Relaxed surfaces of SmMnMoGe2 (P4/nmm)

Miller indices refer to the conventional cell with roughly a = 4.1 Å, c = 11.1 Å. A slab's termination, or an adsorbate's site, needn't be the most stable one. Unless it was free, the lattice is the bulk crystal's, which may come from another functional.

A (001) slab (8 Ge, 4 Mn, 4 Mo and 4 Sm atoms), relaxed in r2SCAN with the first 6 atoms held:
20
Lattice="4.0891 0 0 0 8.1782 0 0 0 26.6497" pbc="T T F"
Ge 1.022 3.067 11.941
Ge 1.022 7.156 11.941
Sm 3.067 1.022 13.217
Sm 3.067 5.111 13.217
Ge 1.022 3.067 14.482
Ge 1.022 7.156 14.482
Sm 1.022 3.067 8.044
Ge 3.067 1.072 8.883
Ge 3.067 5.061 8.883
Mn 3.067 7.156 10.334
Mn 1.022 1.012 10.436
Mn 1.022 5.121 10.436
Mn 3.067 3.067 10.511
Mo 3.067 7.156 15.999
Mo 1.022 0.996 16.086
Mo 3.067 3.067 16.124
Mo 1.022 5.137 16.086
Ge 3.067 1.011 17.787
Ge 3.067 5.122 17.787
Sm 1.022 7.156 18.66

A (001) slab (4 Ge, 2 Mn, 2 Mo and 2 Sm atoms), relaxed in r2SCAN with the first 4 atoms held:
10
Lattice="4.0891 0 0 0 4.0891 0 0 0 25.373" pbc="T T F"
Sm 3.067 3.067 11.941
Ge 1.022 1.022 13.205
Mo 3.067 1.022 14.792
Mo 1.022 3.067 14.792
Ge 3.067 3.067 7.909
Mn 3.067 1.022 9.247
Mn 1.022 3.067 9.247
Ge 1.022 1.022 10.689
Ge 3.067 3.067 16.518
Sm 1.022 1.022 17.328

A (103) slab (16 Ge, 8 Mn, 8 Mo and 8 Sm atoms), relaxed in r2SCAN:
40
Lattice="4.0891 0 0 0 16.6041 0 0 0 25.1049" pbc="T T F"
Ge 3.067 0.004 7.943
Ge 1.022 8.518 7.861
Mn 1.022 11.043 7.865
Mo 3.067 2.474 8.358
Sm 3.067 6.343 8.532
Sm 1.022 14.555 8.525
Ge 1.022 4.018 8.669
Ge 3.067 12.3 8.689
Mn 3.067 9.672 8.935
Mo 1.022 1.296 9.299
Mn 1.022 8.239 10.4
Mo 3.067 16.576 10.615
Ge 1.022 5.718 10.74
Ge 3.067 13.907 10.819
Sm 1.022 11.598 11.101
Sm 3.067 3.408 11.246
Ge 3.067 9.218 11.452
Mo 1.022 15.25 11.693
Ge 1.022 1.187 11.83
Mn 3.067 6.736 11.855
Mn 1.022 5.326 13.249
Ge 3.067 10.875 13.274
Mo 3.067 13.416 13.411
Ge 1.022 2.844 13.652
Sm 1.022 8.654 13.858
Sm 3.067 0.464 14.003
Ge 1.022 14.759 14.285
Ge 3.067 6.344 14.364
Mo 1.022 12.09 14.488
Mn 3.067 3.823 14.703
Mo 3.067 10.766 15.805
Mn 1.022 2.39 16.169
Ge 3.067 8.044 16.435
Ge 1.022 16.366 16.415
Sm 1.022 5.719 16.572
Sm 3.067 14.111 16.579
Mo 1.022 9.588 16.746
Mn 3.067 1.019 17.239
Ge 3.067 3.544 17.243
Ge 1.022 12.058 17.161

A (104) slab (20 Ge, 10 Mn, 10 Mo and 10 Sm atoms, net moment 0.6 μB), relaxed in r2SCAN with the first 20 atoms held:
50
Lattice="4.0891 0 0 0 19.8177 0 0 0 27.2158" pbc="T T F"
Ge 1.022 8.021 12.348
Mo 1.022 0.628 12.404
Sm 3.067 5.613 12.448
Mn 1.022 10.537 12.404
Ge 1.022 3.211 12.559
Ge 3.067 16.175 13.403
Sm 1.022 13.773 13.514
Mn 3.067 8.849 13.558
Ge 3.067 11.365 13.615
Mo 3.067 18.758 13.558
Ge 1.022 4.646 14.657
Mn 1.022 7.162 14.713
Mo 1.022 17.071 14.713
Sm 3.067 2.238 14.757
Ge 1.022 19.654 14.868
Ge 3.067 12.8 15.712
Sm 1.022 10.398 15.823
Mn 3.067 5.474 15.867
Ge 3.067 7.99 15.924
Mo 3.067 15.383 15.867
Ge 1.022 14.62 7.632
Mn 1.022 17.106 7.935
Sm 3.067 12.562 8.064
Ge 3.067 2.79 8.598
Mn 3.067 15.605 8.87
Ge 3.067 18.202 8.86
Sm 1.022 0.668 8.952
Mo 3.067 5.181 9.412
Ge 1.022 11.223 9.88
Ge 1.022 6.641 9.983
Mo 1.022 3.86 10.114
Mn 1.022 13.858 10.118
Sm 3.067 8.884 10.287
Ge 3.067 19.53 11.079
Mo 3.067 2.325 11.232
Mn 3.067 12.162 11.206
Sm 1.022 17.127 11.223
Ge 3.067 14.729 11.288
Mo 1.022 13.991 16.772
Sm 3.067 18.666 16.993
Ge 1.022 1.157 17.105
Mn 1.022 3.803 17.096
Ge 1.022 16.492 17.292
Mn 3.067 2.294 18.028
Sm 1.022 7.013 18.011
Mo 3.067 11.96 18.089
Ge 3.067 9.282 18.231
Ge 3.067 4.781 18.329
Mo 1.022 10.62 19.009
Ge 1.022 13.114 19.151

A (102) slab (16 Ge, 8 Mn, 8 Mo and 8 Sm atoms), relaxed in r2SCAN:
40
Lattice="4.0891 0 0 0 13.8598 0 0 0 28.7459" pbc="T T F"
Ge 1.022 6.877 7.7
Mn 3.067 8.096 8.501
Sm 3.067 4.858 8.688
Mo 3.067 1.068 9.282
Ge 1.022 2.632 9.3
Ge 3.067 12.423 9.371
Mn 1.022 7.148 10.222
Sm 1.022 10.527 10.324
Mo 1.022 0.095 10.439
Ge 1.022 4.72 10.994
Ge 3.067 8.396 11.088
Mn 3.067 5.978 11.827
Sm 3.067 2.554 11.937
Mo 3.067 12.932 12
Ge 3.067 10.395 12.759
Ge 1.022 0.489 12.95
Mo 1.022 11.853 13.359
Mn 1.022 4.798 13.509
Sm 1.022 8.207 13.496
Ge 3.067 5.95 14.336
Ge 1.022 2.467 14.409
Sm 3.067 0.211 15.25
Mn 3.067 3.62 15.236
Mo 3.067 10.424 15.386
Ge 3.067 7.929 15.795
Ge 1.022 11.882 15.986
Mo 1.022 9.345 16.746
Sm 1.022 5.864 16.808
Mn 1.022 2.439 16.918
Ge 1.022 0.021 17.657
Ge 3.067 3.698 17.751
Mo 3.067 8.322 18.306
Sm 3.067 11.751 18.421
Mn 3.067 1.27 18.523
Ge 3.067 5.786 19.445
Ge 1.022 9.855 19.374
Mo 1.022 7.349 19.463
Sm 1.022 3.559 20.058
Mn 1.022 0.322 20.244
Ge 3.067 1.541 21.045
